Relaxed structures: PdIn with Pt on 2 of 10 Pd sites and Sn on 3 of 10 In sites

The cell and atoms relaxed within their starting symmetry. The learned potential PET-MAD chose the sites of any additives.

The crystal (In7Pd8Pt2Sn3), relaxed in r2SCAN:
20
Lattice="7.3615 -0.0224 0.0027 -2.9652 6.7518 0.0069 -1.4677 -0.6292 7.1731" pbc="T T T"
In -2.939 6.698 0.018
Pt 3.757 3.93 0.31
In 2.878 1.277 0.75
Pd -0.689 5.245 1.142
Sn -1.485 2.584 1.447
Pd 5.116 -0.076 1.813
In 1.546 3.866 2.123
Pd 0.687 1.143 2.482
In -2.97 5.175 2.875
Pd 3.684 2.391 3.282
In -0.05 6.415 3.588
Pd -0.68 3.618 3.908
In 5.85 0.919 4.339
Pd 2.118 4.968 4.616
Sn 1.486 2.23 5.028
Pt 0.715 -0.396 5.395
In -2.928 3.61 5.684
Pd 3.735 0.765 6.146
Sn -0.016 4.845 6.471
Pd -0.836 2.143 6.82
